Relaxed point defects in SiPSe (P21/c)

Each is one defect in a periodic cell, named by the atoms that it adds and removes. Nearby atoms may have rearranged, and its site needn't be the most stable one. Unless it was free, the lattice is the bulk crystal's, which may come from another functional.

One Se vacancy (P16Se15Si16), relaxed in r2SCAN+rVV10:
47
Lattice="-9.634 0 -0.0432 -4.817 9.6036 -0.0216 0.9344 0 -12.1757" pbc="T T T"
Se -5.594 1.922 -10.853
Se -2.611 4.974 -10.857
Se -7.342 4.988 -10.812
Se -0.792 1.983 -10.701
P -8.131 9.093 -10.462
P -9.727 7.523 -10.424
P -4.949 7.462 -10.378
P -13.008 9.053 -10.325
Si -6.539 3.39 -9.407
Si -1.603 3.622 -9.338
Si -4.246 1.116 -9.19
Si -3.924 5.84 -9.206
Si -8.446 6.131 -9.149
Si -9.255 1.006 -9.05
Si -6.725 8.026 -8.999
Si -11.329 8.269 -8.968
P -4.957 4.242 -7.975
P -8.152 2.696 -7.906
P -3.269 2.78 -7.922
P -9.57 4.418 -7.914
Se -12.173 6.65 -7.585
Se -5.571 0.202 -7.529
Se -5.853 9.578 -7.487
Se -6.125 2.927 -4.766
Se -1.309 2.925 -4.751
Se -12.688 9.355 -4.797
Se -7.888 9.344 -4.747
P -8.577 5.399 -4.292
P -3.759 5.383 -4.252
P -10.226 6.892 -4.278
P -5.404 6.881 -4.277
Si -6.999 1.337 -3.386
Si -2.182 1.338 -3.362
Si -4.793 3.745 -3.081
Si -9.604 3.752 -3.116
Si -9.213 8.517 -3.067
Si -4.391 8.519 -3.08
Si -11.819 6.139 -2.803
Si -7 6.139 -2.797
P -5.419 0.577 -1.914
P -0.597 0.57 -1.903
P -8.598 2.105 -1.938
P -3.777 2.104 -1.906
Se -10.875 4.605 -1.412
Se -6.085 4.598 -1.397
Se -12.747 7.686 -1.411
Se -7.909 7.677 -1.382

One Se vacancy (P16Se15Si16, charge -2), loosely relaxed in r2SCAN+rVV10:
47
Lattice="-9.634 0 -0.0432 -4.817 9.6036 -0.0216 0.9344 0 -12.1757" pbc="T T T"
Se -7.391 5.062 -10.975
Se -0.773 1.927 -10.798
Se -2.64 4.935 -10.823
Se -5.654 2.005 -10.748
P -4.845 7.553 -10.39
P -8.171 9.086 -10.385
P -12.85 9.081 -10.3
P -9.59 7.374 -10.132
Si -1.658 3.47 -9.358
Si -6.603 3.673 -9.375
Si -3.922 5.882 -9.192
Si -9.164 1.071 -9.104
Si -4.322 1.125 -9.149
Si -6.625 8.085 -9.008
Si -8.131 5.912 -8.872
Si -11.251 8.235 -8.883
P -8.16 2.772 -7.986
P -9.716 4.303 -8.02
P -4.963 4.297 -7.953
P -3.32 2.764 -7.932
Se -0.951 0.076 -7.526
Se -12.213 6.666 -7.53
Se -5.593 0.212 -7.446
Se -6.151 2.923 -4.777
Se -1.312 2.899 -4.789
Se -12.698 9.325 -4.786
Se -7.888 9.33 -4.767
P -8.598 5.387 -4.287
P -10.245 6.878 -4.271
P -5.43 6.872 -4.254
P -3.787 5.375 -4.25
Si -7.014 1.327 -3.392
Si -2.192 1.327 -3.379
Si -9.639 3.732 -3.132
Si -4.824 3.736 -3.079
Si -9.219 8.514 -3.083
Si -4.397 8.5 -3.057
Si -11.847 6.125 -2.799
Si -7.03 6.124 -2.772
P -5.436 0.562 -1.924
P -0.615 0.558 -1.907
P -8.617 2.097 -1.946
P -3.794 2.085 -1.922
Se -10.921 4.569 -1.426
Se -6.114 4.574 -1.382
Se -12.76 7.661 -1.382
Se -7.94 7.68 -1.376

One Se vacancy (P16Se15Si16, charge -1, atomic moments summing to 0.4 μB), relaxed in r2SCAN+rVV10:
47
Lattice="-9.634 0 -0.0432 -4.817 9.6036 -0.0216 0.9344 0 -12.1757" pbc="T T T"
Se -2.623 4.945 -10.858
Se -5.614 1.936 -10.837
Se -0.786 1.951 -10.782
Se -7.375 5.062 -10.772
P -4.894 7.527 -10.394
P -8.128 9.091 -10.436
P -9.676 7.456 -10.304
P -12.919 9.081 -10.324
Si -6.551 3.457 -9.423
Si -1.641 3.522 -9.364
Si -4.278 1.104 -9.182
Si -3.924 5.864 -9.229
Si -9.205 1.056 -9.104
Si -6.649 8.076 -9.009
Si -8.382 6.111 -8.929
Si -11.302 8.25 -8.941
P -8.154 2.724 -7.95
P -9.674 4.33 -7.982
P -4.966 4.266 -8
P -3.318 2.763 -7.936
Se -12.197 6.646 -7.576
Se -0.987 0.069 -7.518
Se -5.577 0.192 -7.505
Se -6.133 2.928 -4.773
Se -1.312 2.917 -4.766
Se -12.69 9.344 -4.797
Se -7.881 9.338 -4.758
P -8.584 5.394 -4.299
P -10.232 6.887 -4.279
P -5.408 6.877 -4.271
P -3.766 5.378 -4.247
Si -7.003 1.333 -3.394
Si -2.184 1.335 -3.371
Si -9.616 3.746 -3.125
Si -4.809 3.743 -3.078
Si -9.211 8.515 -3.078
Si -4.387 8.511 -3.073
Si -11.825 6.135 -2.798
Si -7.012 6.135 -2.794
P -5.424 0.57 -1.923
P -0.6 0.565 -1.907
P -8.604 2.102 -1.945
P -3.784 2.098 -1.915
Se -10.881 4.596 -1.415
Se -6.104 4.591 -1.391
Se -12.747 7.679 -1.399
Se -7.918 7.679 -1.384

One Se vacancy (P16Se15Si16), relaxed in HSE06:
47
Lattice="-9.634 0 -0.0432 -4.817 9.6036 -0.0216 0.9344 0 -12.1757" pbc="T T T"
Se -5.598 1.907 -10.843
Se -7.329 4.989 -10.792
Se -2.595 4.989 -10.846
Se -0.815 1.983 -10.674
P -8.139 9.095 -10.453
P -9.727 7.533 -10.402
P -4.946 7.461 -10.353
P -13.015 9.049 -10.298
Si -6.531 3.383 -9.409
Si -1.603 3.633 -9.328
Si -4.255 1.114 -9.182
Si -3.912 5.837 -9.202
Si -8.44 6.135 -9.152
Si -9.265 1.01 -9.042
Si -6.729 8.03 -9.002
Si -11.329 8.274 -8.953
P -4.942 4.229 -7.989
P -8.148 2.7 -7.923
P -3.262 2.771 -7.932
P -9.556 4.421 -7.928
Se -12.157 6.636 -7.598
Se -5.59 0.223 -7.532
Se -5.857 9.57 -7.499
Se -6.149 2.939 -4.76
Se -12.673 9.346 -4.784
Se -1.332 2.934 -4.744
Se -7.868 9.333 -4.738
P -8.586 5.4 -4.282
P -10.223 6.894 -4.267
P -5.403 6.883 -4.264
P -3.767 5.385 -4.245
Si -7 1.337 -3.389
Si -2.182 1.337 -3.366
Si -4.809 3.746 -3.088
Si -9.619 3.75 -3.124
Si -9.2 8.516 -3.07
Si -4.38 8.519 -3.08
Si -11.821 6.138 -2.812
Si -7.003 6.139 -2.8
P -8.605 2.105 -1.958
P -5.416 0.577 -1.93
P -0.593 0.571 -1.919
P -3.786 2.102 -1.931
Se -10.891 4.598 -1.432
Se -6.097 4.593 -1.41
Se -12.731 7.689 -1.426
Se -7.897 7.683 -1.395

One Se vacancy (P16Se15Si16, charge -1, atomic moments summing to 0.4 μB), loosely relaxed in HSE06:
47
Lattice="-9.634 0 -0.0432 -4.817 9.6036 -0.0216 0.9344 0 -12.1757" pbc="T T T"
Se -5.617 1.928 -10.825
Se -0.814 1.946 -10.76
Se -2.622 4.949 -10.847
Se -7.361 5.072 -10.759
P -4.895 7.539 -10.365
P -8.139 9.089 -10.435
P -9.663 7.453 -10.282
P -12.92 9.08 -10.292
Si -6.547 3.459 -9.428
Si -1.643 3.531 -9.357
Si -4.29 1.094 -9.175
Si -3.913 5.867 -9.226
Si -9.215 1.064 -9.099
Si -6.665 8.078 -9.008
Si -8.371 6.102 -8.922
Si -11.286 8.261 -8.927
P -8.146 2.726 -7.963
P -4.94 4.248 -8.024
P -9.669 4.319 -7.985
P -3.307 2.743 -7.947
Se -12.186 6.647 -7.59
Se -0.983 0.057 -7.538
Se -5.606 0.227 -7.497
Se -6.157 2.943 -4.77
Se -1.334 2.924 -4.764
Se -12.673 9.34 -4.783
Se -7.86 9.331 -4.756
P -8.595 5.396 -4.281
P -10.229 6.894 -4.268
P -5.406 6.88 -4.255
P -3.774 5.379 -4.236
Si -7 1.337 -3.397
Si -2.185 1.336 -3.376
Si -9.634 3.741 -3.134
Si -4.826 3.743 -3.085
Si -9.194 8.518 -3.082
Si -4.377 8.515 -3.075
Si -11.822 6.131 -2.806
Si -7.012 6.133 -2.794
P -8.61 2.099 -1.966
P -5.422 0.568 -1.935
P -0.599 0.567 -1.921
P -3.795 2.094 -1.939
Se -10.892 4.588 -1.431
Se -6.115 4.584 -1.402
Se -12.732 7.68 -1.42
Se -7.909 7.679 -1.394

One Se vacancy (P16Se15Si16, charge -2), relaxed in HSE06:
47
Lattice="-9.634 0 -0.0432 -4.817 9.6036 -0.0216 0.9344 0 -12.1757" pbc="T T T"
Se -7.379 5.077 -10.948
Se -0.799 1.917 -10.782
Se -2.636 4.934 -10.806
Se -5.66 1.998 -10.739
P -4.836 7.564 -10.362
P -8.169 9.085 -10.374
P -12.851 9.087 -10.279
P -9.567 7.371 -10.094
Si -6.598 3.667 -9.381
Si -1.665 3.463 -9.35
Si -3.911 5.884 -9.187
Si -9.176 1.078 -9.104
Si -4.331 1.119 -9.15
Si -6.628 8.078 -9.005
Si -11.244 8.242 -8.878
Si -8.116 5.901 -8.849
P -8.159 2.776 -7.999
P -9.722 4.292 -8.032
P -4.95 4.291 -7.97
P -3.328 2.753 -7.94
Se -0.956 0.073 -7.55
Se -5.605 0.227 -7.452
Se -12.204 6.669 -7.54
Se -6.174 2.935 -4.772
Se -1.333 2.907 -4.784
Se -12.684 9.32 -4.78
Se -7.872 9.322 -4.758
P -8.605 5.388 -4.274
P -10.241 6.881 -4.26
P -3.793 5.377 -4.243
P -5.426 6.875 -4.242
Si -7.015 1.328 -3.399
Si -2.194 1.33 -3.385
Si -9.656 3.731 -3.138
Si -4.844 3.74 -3.086
Si -9.204 8.512 -3.083
Si -4.384 8.504 -3.063
Si -11.847 6.125 -2.805
Si -7.028 6.121 -2.775
P -8.623 2.097 -1.967
P -5.432 0.564 -1.941
P -0.611 0.563 -1.924
P -3.804 2.089 -1.947
Se -10.929 4.568 -1.439
Se -6.126 4.568 -1.389
Se -12.749 7.665 -1.401
Se -7.928 7.677 -1.385
